Relaxed structures from a DFT study of CH3N(CH)CH2CH2N(CH3)CH3 adsorbed on Al/Ni-terminated NiAl(110)

They can include metastable forms and reference structures, such as a clean host or a free molecule. Learned potentials proposed many of the starting structures, and made any amorphous part.

A slab (Al32C6H14N2Ni32), relaxed in rev-vdW-DF2 with the first 32 atoms held:
86
Lattice="9.9787 0 0 -3.3262 9.408 0 0 0 22.5" pbc="T T F"
Ni 0 0 6
Al 2.495 0 6
Ni 4.989 0 6
Al 7.484 0 6
Al -0.832 2.352 6
Ni 1.663 2.352 6
Al 4.158 2.352 6
Ni 6.652 2.352 6
Ni -1.663 4.704 6
Al 0.832 4.704 6
Ni 3.326 4.704 6
Al 5.821 4.704 6
Al -2.495 7.056 6
Ni 0 7.056 6
Al 2.495 7.056 6
Ni 4.989 7.056 6
Al 0.832 1.176 8.037
Ni 3.326 1.176 8.037
Al 5.821 1.176 8.037
Ni 8.316 1.176 8.037
Ni 0 3.528 8.037
Al 2.495 3.528 8.037
Ni 4.989 3.528 8.037
Al 7.484 3.528 8.037
Al -0.832 5.88 8.037
Ni 1.663 5.88 8.037
Al 4.158 5.88 8.037
Ni 6.653 5.88 8.037
Ni -1.663 8.232 8.037
Al 0.832 8.232 8.037
Ni 3.326 8.232 8.037
Al 5.821 8.232 8.037
Ni 0.013 0.02 10.044
Al 7.488 0.007 10.041
Al 9.145 2.356 10.042
Al 0.819 4.707 10.047
Ni 3.319 4.713 10.015
Al 5.825 4.718 10.027
Ni 8.311 4.697 10.028
Al 7.471 7.047 10.026
Al 2.481 7.052 10.037
Ni 4.984 7.05 10.008
Al 2.502 0.016 10.093
Ni 1.658 2.335 10.069
Ni 6.621 2.345 10.065
Al 4.153 2.355 10.058
Ni -0.014 7.077 10.054
Ni 1.669 9.403 10.086
Ni 4.999 3.631 11.926
Ni -1.729 8.189 11.934
Ni 3.332 8.208 11.913
Ni 8.344 1.205 11.961
Ni 3.218 1.318 12.028
Ni -0.032 3.515 11.97
Ni 1.635 5.893 11.972
Ni 6.64 5.886 11.973
Al 2.457 3.597 12.123
Al -0.851 5.867 12.145
Al 5.79 8.231 12.092
Al 5.87 1.166 12.218
Al 7.468 3.536 12.165
Al 4.136 5.904 12.162
Al 0.829 8.224 12.25
Al 0.805 1.175 12.451
C 4.375 0.967 13.569
H -1.255 8.499 13.996
N 0.78 9.031 14.166
H 4.42 1.742 14.354
H 2.807 8.668 14.604
H 8.797 0.293 14.799
N 0.786 1.056 14.797
C -0.581 8.881 14.797
H -0.63 2.62 14.88
H 6.743 8.457 14.904
H 1.066 3.15 14.956
C 1.839 8.633 15.124
C 9.775 0.053 15.241
H 2.76 1.609 15.19
C 0.359 2.38 15.294
C 2.119 0.74 15.384
H 1.66 7.605 15.472
H -0.508 8.077 15.544
H 1.859 9.327 15.984
H 9.696 0.059 16.345
H 0.312 2.379 16.4
H 1.997 0.652 16.481

A slab (Al32C6H14N2Ni32), relaxed in rev-vdW-DF2 with the first 32 atoms held:
86
Lattice="9.9787 0 0 -3.3262 9.408 0 0 0 22.5" pbc="T T F"
Ni 0 0 6
Al 2.495 0 6
Ni 4.989 0 6
Al 7.484 0 6
Al -0.832 2.352 6
Ni 1.663 2.352 6
Al 4.158 2.352 6
Ni 6.652 2.352 6
Ni -1.663 4.704 6
Al 0.832 4.704 6
Ni 3.326 4.704 6
Al 5.821 4.704 6
Al -2.495 7.056 6
Ni 0 7.056 6
Al 2.495 7.056 6
Ni 4.989 7.056 6
Al 0.832 1.176 8.037
Ni 3.326 1.176 8.037
Al 5.821 1.176 8.037
Ni 8.316 1.176 8.037
Ni 0 3.528 8.037
Al 2.495 3.528 8.037
Ni 4.989 3.528 8.037
Al 7.484 3.528 8.037
Al -0.832 5.88 8.037
Ni 1.663 5.88 8.037
Al 4.158 5.88 8.037
Ni 6.653 5.88 8.037
Ni -1.663 8.232 8.037
Al 0.832 8.232 8.037
Ni 3.326 8.232 8.037
Al 5.821 8.232 8.037
Al -0.811 2.36 10.038
Ni 1.678 2.362 10.035
Ni 6.678 2.354 10.041
Ni -1.651 4.71 10.03
Al 0.835 4.679 10.024
Ni 3.325 4.686 10.028
Al 5.839 4.724 10.025
Al 7.484 7.047 10.046
Al -0.845 9.379 10.021
Ni 6.646 9.402 10.012
Al 4.172 2.359 10.053
Ni 0.026 7.039 10.068
Al 2.497 7.06 10.101
Ni 4.969 7.079 10.062
Ni 1.646 9.406 10.086
Al 4.142 9.404 10.081
Ni 3.285 1.145 11.871
Ni 8.372 1.214 11.945
Ni 5.055 3.573 11.927
Ni 1.655 5.716 11.947
Ni 0.057 3.52 11.986
Ni 6.678 5.87 11.981
Ni -1.669 8.196 11.964
Al 0.837 1.151 12.105
Al 4.178 5.85 12.108
Ni 3.407 8.194 12.101
Al 5.849 1.218 12.18
Al 7.535 3.535 12.155
Al -0.814 5.851 12.187
Al 0.803 8.169 12.229
Al 5.854 8.229 12.154
Al 2.569 3.455 12.421
C 2.176 8.62 13.626
H 3.47 0.829 13.978
N 5.545 0.642 14.114
H 4.955 3.112 14.425
H 2.35 7.937 14.478
H 7.597 0.56 14.565
C 4.255 1.081 14.723
N 2.89 3.227 14.719
H 1.69 1.485 14.945
H 3.794 5.137 14.862
C 4.2 2.58 15.037
H 2.009 5.136 14.951
C 6.661 0.863 15.056
H 0.826 3.032 15.082
H 6.733 1.926 15.328
C 1.759 2.509 15.337
C 2.92 4.603 15.261
H 4.056 0.458 15.616
H 6.506 0.255 15.966
H 4.43 2.769 16.104
H 1.874 2.472 16.437
H 2.984 4.579 16.366

A slab (Al32C6H14N2Ni32), relaxed in rev-vdW-DF2 with the first 32 atoms held:
86
Lattice="9.9787 0 0 -3.3262 9.408 0 0 0 22.5" pbc="T T F"
Ni 0 0 6
Al 2.495 0 6
Ni 4.989 0 6
Al 7.484 0 6
Al -0.832 2.352 6
Ni 1.663 2.352 6
Al 4.158 2.352 6
Ni 6.652 2.352 6
Ni -1.663 4.704 6
Al 0.832 4.704 6
Ni 3.326 4.704 6
Al 5.821 4.704 6
Al -2.495 7.056 6
Ni 0 7.056 6
Al 2.495 7.056 6
Ni 4.989 7.056 6
Al 0.832 1.176 8.037
Ni 3.326 1.176 8.037
Al 5.821 1.176 8.037
Ni 8.316 1.176 8.037
Ni 0 3.528 8.037
Al 2.495 3.528 8.037
Ni 4.989 3.528 8.037
Al 7.484 3.528 8.037
Al -0.832 5.88 8.037
Ni 1.663 5.88 8.037
Al 4.158 5.88 8.037
Ni 6.653 5.88 8.037
Ni -1.663 8.232 8.037
Al 0.832 8.232 8.037
Ni 3.326 8.232 8.037
Al 5.821 8.232 8.037
Al 2.481 0.007 10.03
Al -0.827 2.357 10.039
Al 4.165 2.364 10.044
Ni 6.66 2.356 10.03
Ni -1.656 4.707 10.034
Ni 0.005 7.046 10.042
Al 2.484 7.044 10.037
Al 7.479 7.049 10.038
Ni 1.669 9.398 10.022
Ni 6.648 9.404 10
Ni 1.691 2.395 10.066
Al 0.855 4.724 10.095
Ni 3.331 4.722 10.132
Al 5.83 4.698 10.053
Ni 4.941 7.01 10.085
Al 4.149 9.396 10.061
Ni 3.324 1.201 11.939
Ni 8.322 1.189 11.959
Ni -0.006 3.519 11.96
Ni 5 3.517 11.976
Ni 6.669 5.875 11.973
Ni -1.687 8.223 11.966
Ni 3.22 8.176 12.029
Al 5.82 8.24 12.047
Al 0.819 1.163 12.068
Al 5.825 1.168 12.124
Ni 1.731 5.995 12.112
Al 0.743 8.3 12.08
Al 7.49 3.527 12.166
Al -0.816 5.877 12.154
Al 2.486 3.524 12.401
Al 4.245 5.814 12.411
C 2.569 7.098 13.554
N 3.689 6.453 14.338
H 1.895 7.575 14.3
H 4.905 8.197 14.266
H 1.589 1.373 14.623
H 0.407 2.716 14.698
N 2.444 3.311 14.661
H 1.259 5.046 14.7
H 3.865 1.77 14.768
H 4.569 3.392 14.781
C 4.574 7.448 14.994
C 1.382 2.361 15.06
C 3.733 2.787 15.16
C 2.089 4.615 15.283
H 5.447 6.939 15.43
C 3.19 5.632 15.481
H 4.015 7.985 15.783
H 4.067 5.177 15.966
H 1.36 2.267 16.163
H 2.77 6.354 16.21
H 3.741 2.765 16.267
H 1.714 4.404 16.304

A slab (Al32C6H14N2Ni32), relaxed in rev-vdW-DF2 with the first 32 atoms held:
86
Lattice="9.9787 0 0 -3.3262 9.408 0 0 0 22.5" pbc="T T F"
Ni 0 0 6
Al 2.495 0 6
Ni 4.989 0 6
Al 7.484 0 6
Al -0.832 2.352 6
Ni 1.663 2.352 6
Al 4.158 2.352 6
Ni 6.652 2.352 6
Ni -1.663 4.704 6
Al 0.832 4.704 6
Ni 3.326 4.704 6
Al 5.821 4.704 6
Al -2.495 7.056 6
Ni 0 7.056 6
Al 2.495 7.056 6
Ni 4.989 7.056 6
Al 0.832 1.176 8.037
Ni 3.326 1.176 8.037
Al 5.821 1.176 8.037
Ni 8.316 1.176 8.037
Ni 0 3.528 8.037
Al 2.495 3.528 8.037
Ni 4.989 3.528 8.037
Al 7.484 3.528 8.037
Al -0.832 5.88 8.037
Ni 1.663 5.88 8.037
Al 4.158 5.88 8.037
Ni 6.653 5.88 8.037
Ni -1.663 8.232 8.037
Al 0.832 8.232 8.037
Ni 3.326 8.232 8.037
Al 5.821 8.232 8.037
Ni 6.651 2.361 10.013
Al 5.827 4.718 10.034
Ni -0.009 7.05 10.01
Ni 4.975 7.042 10.05
Al 2.493 7.063 10.042
Al 7.47 7.061 10.048
Al -0.848 9.391 10.025
Ni 1.661 9.403 10.009
Al 4.142 9.403 10.014
Ni 9.966 0.033 10.063
Ni 1.677 2.338 10.09
Al -0.822 2.368 10.098
Al 4.165 2.365 10.052
Ni -1.638 4.701 10.062
Al 0.836 4.689 10.062
Ni 3.327 4.728 10.083
Ni 3.322 1.115 11.888
Ni 8.201 1.123 11.933
Ni 1.675 5.915 11.935
Ni 5.016 3.607 11.959
Ni 6.607 5.891 11.972
Ni -1.69 8.238 11.968
Ni 3.308 8.256 11.951
Al 5.77 1.207 12.136
Al 7.449 3.536 12.144
Ni -0.064 3.643 12.081
Al -0.862 5.934 12.143
Al 0.818 8.223 12.127
Al 5.798 8.244 12.13
Al 2.551 3.495 12.199
Al 0.777 1.16 12.255
Al 4.119 5.929 12.455
C 0.681 2.671 13.625
N 2.033 3.08 14.144
H 2.663 1.072 14.332
H 1.575 5.11 14.307
H -0.038 2.604 14.462
N 3.989 6.035 14.74
H 6.022 5.444 14.848
H 3.537 8.094 14.815
H 4.211 3.986 14.876
C 2.065 4.34 14.931
H 2.118 7.035 14.876
H 5.751 7.203 14.887
C 2.601 1.977 14.953
C 5.367 6.236 15.24
C 3.151 7.15 15.226
H 3.61 2.214 15.318
C 3.512 4.735 15.282
H 1.931 1.782 15.811
H 1.454 4.21 15.844
H 5.376 6.221 16.346
H 3.173 7.185 16.332
H 3.647 4.753 16.382

A slab (Al32C6H14N2Ni32), relaxed in rev-vdW-DF2 with the first 32 atoms held:
86
Lattice="9.9787 0 0 -3.3262 9.408 0 0 0 22.5" pbc="T T F"
Ni 0 0 6
Al 2.495 0 6
Ni 4.989 0 6
Al 7.484 0 6
Al -0.832 2.352 6
Ni 1.663 2.352 6
Al 4.158 2.352 6
Ni 6.652 2.352 6
Ni -1.663 4.704 6
Al 0.832 4.704 6
Ni 3.326 4.704 6
Al 5.821 4.704 6
Al -2.495 7.056 6
Ni 0 7.056 6
Al 2.495 7.056 6
Ni 4.989 7.056 6
Al 0.832 1.176 8.037
Ni 3.326 1.176 8.037
Al 5.821 1.176 8.037
Ni 8.316 1.176 8.037
Ni 0 3.528 8.037
Al 2.495 3.528 8.037
Ni 4.989 3.528 8.037
Al 7.484 3.528 8.037
Al -0.832 5.88 8.037
Ni 1.663 5.88 8.037
Al 4.158 5.88 8.037
Ni 6.653 5.88 8.037
Ni -1.663 8.232 8.037
Al 0.832 8.232 8.037
Ni 3.326 8.232 8.037
Al 5.821 8.232 8.037
Al 4.157 2.361 10.043
Ni 6.667 2.373 10.049
Al 5.824 4.712 10.039
Ni -0.007 7.07 10.011
Al 2.5 7.074 10.024
Ni 4.99 7.053 10.028
Al -0.853 9.406 10.034
Ni 1.652 9.401 10.003
Al 4.141 9.398 10.021
Ni 9.962 0.016 10.051
Ni 1.661 2.343 10.099
Al -0.825 2.365 10.1
Al 0.83 4.707 10.06
Ni 3.3 4.706 10.06
Ni 8.318 4.684 10.076
Al 7.473 7.059 10.051
Ni 8.246 1.108 11.934
Ni 3.301 1.154 11.912
Ni 1.679 5.995 11.923
Ni 5.027 3.562 11.951
Ni -0.073 3.658 12.042
Ni 6.63 5.864 11.976
Ni 3.312 8.238 11.97
Ni -1.692 8.262 11.974
Al 5.777 1.172 12.075
Al -0.861 5.955 12.109
Al 2.545 3.547 12.205
Al 4.151 5.895 12.168
Al 5.805 8.212 12.157
Al 0.807 8.261 12.158
Al 0.764 1.178 12.307
Al 7.493 3.524 12.407
C 1.088 3.352 13.6
H 8.09 1.257 14.19
H 3.001 1.6 14.247
N 0.919 1.999 14.238
H 1.102 4.124 14.393
N 7.605 3.266 14.63
H 5.781 2.177 14.728
H 5.602 3.947 14.764
H -0.799 4.657 14.9
C 2.158 1.589 14.955
C 8.335 2.001 14.978
H 7.533 5.326 15.027
C 6.213 3.107 15.122
C -0.15 1.973 15.286
C 8.169 4.466 15.28
H 2.043 0.568 15.35
H -0.019 1.012 15.81
H 2.366 2.298 15.778
H 7.876 1.625 15.914
H 0.107 2.762 16.02
H 6.208 3.071 16.228
H 8.196 4.342 16.379
